Relaxed surfaces of GaTi3O12Tl9 (Pm)

Miller indices refer to the conventional cell with roughly a = 12.9 Å, b = 3.8 Å, c = 9.9 Å, beta = 90.3°. A slab's termination, or an adsorbate's site, needn't be the most stable one. Unless it was free, the lattice is the bulk crystal's, which may come from another functional.

A (101) slab (2 Ga, 24 O, 6 Ti and 18 Tl atoms), relaxed in r2SCAN with the first 14 atoms held:
50
Lattice="3.7818 0 0 0 16.3025 0 0 0 29.4237" pbc="T T F"
Tl 0 15.353 11.722
Tl 0 6.681 12.981
Tl 1.891 9.438 13.103
O 0 2.543 13.168
O 0 11.582 13.665
Tl 1.891 3.927 14.207
Tl 1.891 13.115 14.229
Tl 0 0.828 15.195
Tl 0 10.125 15.726
O 1.891 2.311 15.911
O 1.891 11.536 16.628
Tl 1.891 6.863 16.768
Ti 1.891 2.814 17.69
Tl 1.891 14.891 17.685
Tl 0 11.345 7.41
Tl 0 4.438 7.487
O 1.891 12.585 8.172
O 1.891 5.313 8.71
Tl 1.891 0.709 8.899
Tl 1.891 8.801 9.836
Ti 1.891 13.106 9.886
O 1.891 14.904 10.112
O 0 12.726 10.203
O 0 1.222 10.497
Ti 1.891 5.128 10.48
O 0 4.76 10.843
O 1.891 3.22 11.086
O 1.891 6.75 11.333
Ti 0 2.778 11.405
O 0 9.667 11.375
O 1.891 11.958 11.579
Ga 0 11.52 11.752
O 0 2.343 17.945
O 1.891 4.586 17.933
O 0 7.323 18.344
Ti 1.891 11.294 18.37
O 0 10.882 18.736
O 1.891 9.329 18.962
Ti 0 8.915 19.239
O 1.891 12.918 19.176
O 0 15.613 19.305
O 1.891 1.743 19.416
Ga 0 1.153 19.524
Tl 0 5.236 19.561
Tl 0 13.39 20.649
O 0 8.628 20.994
O 0 1.403 21.425
Tl 1.891 3.031 21.703
Tl 1.891 16.004 21.717
Tl 1.891 9.629 22.111

A (101) slab (4 Ga, 48 O, 12 Ti and 36 Tl atoms), relaxed in r2SCAN with the first 42 atoms held:
100
Lattice="7.5636 0 0 0 16.3025 0 0 0 30.4116" pbc="T T F"
O 0 1.194 11.53
O 3.782 1.194 11.53
O 1.891 3.217 12.017
O 5.673 3.217 12.017
Ti 0 2.79 12.397
Ti 3.782 2.79 12.397
O 1.891 6.811 12.362
O 5.673 6.811 12.362
O 0 9.681 12.388
O 3.782 9.681 12.388
O 1.891 12.027 12.588
O 5.673 12.027 12.588
Ga 0 11.525 12.743
Ga 3.782 11.525 12.743
Tl 0 15.353 12.71
Tl 3.782 15.353 12.71
Tl 0 6.681 13.969
Tl 3.782 6.681 13.969
Tl 1.891 9.438 14.091
Tl 5.673 9.438 14.091
O 0 2.543 14.156
O 3.782 2.543 14.156
O 0 11.582 14.653
O 3.782 11.582 14.653
Tl 1.891 3.927 15.195
Tl 5.673 3.927 15.195
Tl 1.891 13.115 15.217
Tl 5.673 13.115 15.217
Tl 0 0.828 16.183
Tl 3.782 0.828 16.183
Tl 0 10.125 16.714
Tl 3.782 10.125 16.714
O 1.891 2.311 16.899
O 5.673 2.311 16.899
O 1.891 11.536 17.616
O 5.673 11.536 17.616
Tl 1.891 6.863 17.756
Tl 5.673 6.863 17.756
Ti 1.891 2.814 18.677
Ti 5.673 2.814 18.677
Tl 1.891 14.891 18.673
Tl 5.673 14.891 18.673
Tl 1.891 14.741 8.269
Tl 3.786 6.43 8.57
Tl 7.559 6.43 8.57
Tl 3.849 11.06 8.637
Tl 7.496 11.06 8.637
O 1.891 12.508 9.018
O 5.673 12.539 9.068
O 1.891 5.502 9.761
O 5.673 5.504 9.765
Tl 5.673 0.705 9.93
Tl 1.891 1.372 9.982
Ti 1.891 12.972 10.826
Ti 5.673 13.018 10.821
O 1.891 14.753 10.762
Tl 1.891 8.816 10.929
Tl 5.673 8.803 10.939
O 0.006 12.505 11.023
O 3.776 12.505 11.023
O 5.673 14.793 11.08
Ti 1.891 5.186 11.51
Ti 5.673 5.17 11.512
O 0.004 4.805 11.9
O 3.778 4.805 11.9
O 0 2.302 18.869
O 3.782 2.302 18.869
O 1.891 4.572 18.912
O 5.673 4.572 18.907
O 0.018 7.244 19.221
O 3.763 7.244 19.221
Ti 1.891 11.255 19.378
Ti 5.673 11.268 19.361
O 5.673 9.26 19.586
O 1.891 9.275 19.783
O 3.789 10.899 19.785
O 7.556 10.899 19.785
O 1.891 12.909 20.143
O 5.673 12.926 20.136
Ti 3.807 8.877 20.158
Ti 7.539 8.877 20.158
O 0.001 15.629 20.204
O 3.781 15.629 20.204
O 1.891 1.772 20.388
O 5.673 1.773 20.388
Ga -0.001 1.156 20.482
Ga 3.782 1.156 20.482
Tl 0 5.32 20.587
Tl 3.782 5.32 20.587
Tl 3.785 13.239 21.65
Tl 7.561 13.239 21.65
O 3.995 8.465 21.803
O 7.351 8.465 21.803
O 3.785 1.359 22.379
O 7.561 1.359 22.379
Tl 1.891 15.93 22.611
Tl 5.673 15.931 22.618
Tl 1.891 2.987 22.711
Tl 5.673 2.987 22.711
Tl 5.673 8.126 23.417

A (10-1) slab (2 Ga, 24 O, 6 Ti and 18 Tl atoms), relaxed in r2SCAN with the first 14 atoms held:
50
Lattice="3.7818 0 0 0 16.2226 0 0 0 29.5124" pbc="T T F"
Tl 1.891 4.856 11.743
Ti 1.891 8.738 12.027
Tl 1.891 13.209 12.751
O 1.891 1.454 13.319
O 1.891 8.328 13.812
Tl 0 6.741 14.095
Tl 0 16.202 14.279
Tl 1.891 3.125 15.234
Tl 1.891 10.318 15.347
O 0 1.666 16.053
O 0 9.033 16.595
Tl 1.891 7.324 16.793
Tl 0 13.295 16.88
Tl 0 4.961 18.124
Tl 1.891 9.029 7.519
Tl 1.891 0.397 8.014
O 0 7.742 8.25
Tl 1.891 13.323 8.314
O 0 14.984 8.467
Tl 0 3.342 8.965
Ti 0 7.244 9.963
O 0 5.457 10.174
Tl 0 11.137 10.247
O 1.891 7.678 10.287
Ga 0 15.147 10.387
O 1.891 15.643 10.404
O 1.891 2.693 10.573
O 0 13.428 11.102
O 0 0.615 11.41
Ti 1.891 1.155 11.552
O 0 8.261 11.741
O 1.891 10.498 11.774
Ti 0 1.194 17.829
O 1.891 1.615 18.14
O 0 15.648 18.054
O 1.891 12.958 18.426
Ga 0 9.15 18.478
O 1.891 9.456 18.839
O 0 7.328 19.003
O 0 10.997 19.172
Ti 1.891 11.401 19.401
O 0 2.301 19.528
O 1.891 4.509 19.66
Tl 1.891 15.028 19.715
Ti 1.891 2.719 19.869
Tl 1.891 7.021 20.636
O 1.891 11.755 21.147
O 1.891 2.21 21.58
Tl 0 10.695 22.215
Tl 0 1.08 22.513

A (100) slab (1 Ga, 12 O, 3 Ti and 9 Tl atoms), relaxed in r2SCAN with the first 10 atoms held:
25
Lattice="3.7818 0 0 0 9.9315 0 0 0 27.0733" pbc="T T F"
Tl 1.891 1.4 11.127
O 0 2.938 11.787
Tl 1.891 7.509 11.876
O 0 5.839 12.332
O 1.891 0.897 13.618
Tl 0 2.555 14.205
O 1.891 7.864 14.197
Tl 0 6.388 14.93
Ti 1.891 9.577 14.891
O 0 9.521 15.39
Tl 0 2.549 6.714
O 1.891 3.819 7.427
O 1.891 6.8 7.931
Tl 0 8.195 8.377
Ti 1.891 5.15 8.633
O 0 5.182 9.144
O 1.891 4.6 10.578
Ti 0 4.597 11.058
O 1.891 0.417 16.768
Ga 0 0.167 17.27
Tl 1.891 2.992 17.425
Tl 1.891 7.179 18.278
O 0 1.678 18.418
O 0 8.681 18.465
Tl 1.891 0.526 19.871

A (001) slab (2 Ga, 24 O, 6 Ti and 18 Tl atoms), relaxed in r2SCAN with the first 33 atoms held:
50
Lattice="3.7818 0 0 0 12.8778 0 0 0 36.3575" pbc="T T F"
O 0 3.884 11.795
Tl 0 1.289 12.357
O 1.891 8.361 12.972
Tl 1.891 10.875 12.968
Tl 1.891 4.349 13.462
O 1.891 2.03 13.829
Tl 0 7.28 14.167
O 0 10.622 14.741
O 0 0.846 15.492
Ti 1.891 1.345 15.545
Tl 1.891 9.392 15.944
Ga 0 11.868 16.146
O 1.891 12.361 16.329
O 1.891 2.624 16.791
Tl 1.891 5.117 17.281
O 0 10.75 17.695
Tl 0 8.339 18.443
Tl 0 2.046 18.452
O 0 4.465 18.822
Tl 1.891 11.622 19.076
O 1.891 8.908 20.017
O 1.891 5.772 20.441
Ti 0 5.202 20.481
Ti 1.891 7.643 21.241
O 0 7.076 21.354
O 0 3.935 21.726
Tl 0 1.34 22.289
O 1.891 8.412 22.903
Tl 1.891 10.925 22.899
Tl 1.891 4.4 23.393
O 1.891 2.08 23.76
Tl 0 7.331 24.098
O 0 10.673 24.672
Tl 1.891 5.305 7.631
O 0 4.563 8.894
Tl 0 10.374 9.634
O 1.891 8.929 10.107
O 1.891 5.752 10.529
Ti 0 5.174 10.574
Ti 1.891 7.606 11.298
O 0 7.072 11.412
O 0 0.974 25.45
Ti 1.891 1.441 25.478
Ga 0 11.955 25.988
O 1.891 12.466 26.216
Tl 1.891 9.442 26.313
O 1.891 2.768 26.673
O 0 10.96 27.598
Tl 0 2.827 28.166
Tl 1.891 12.015 28.759
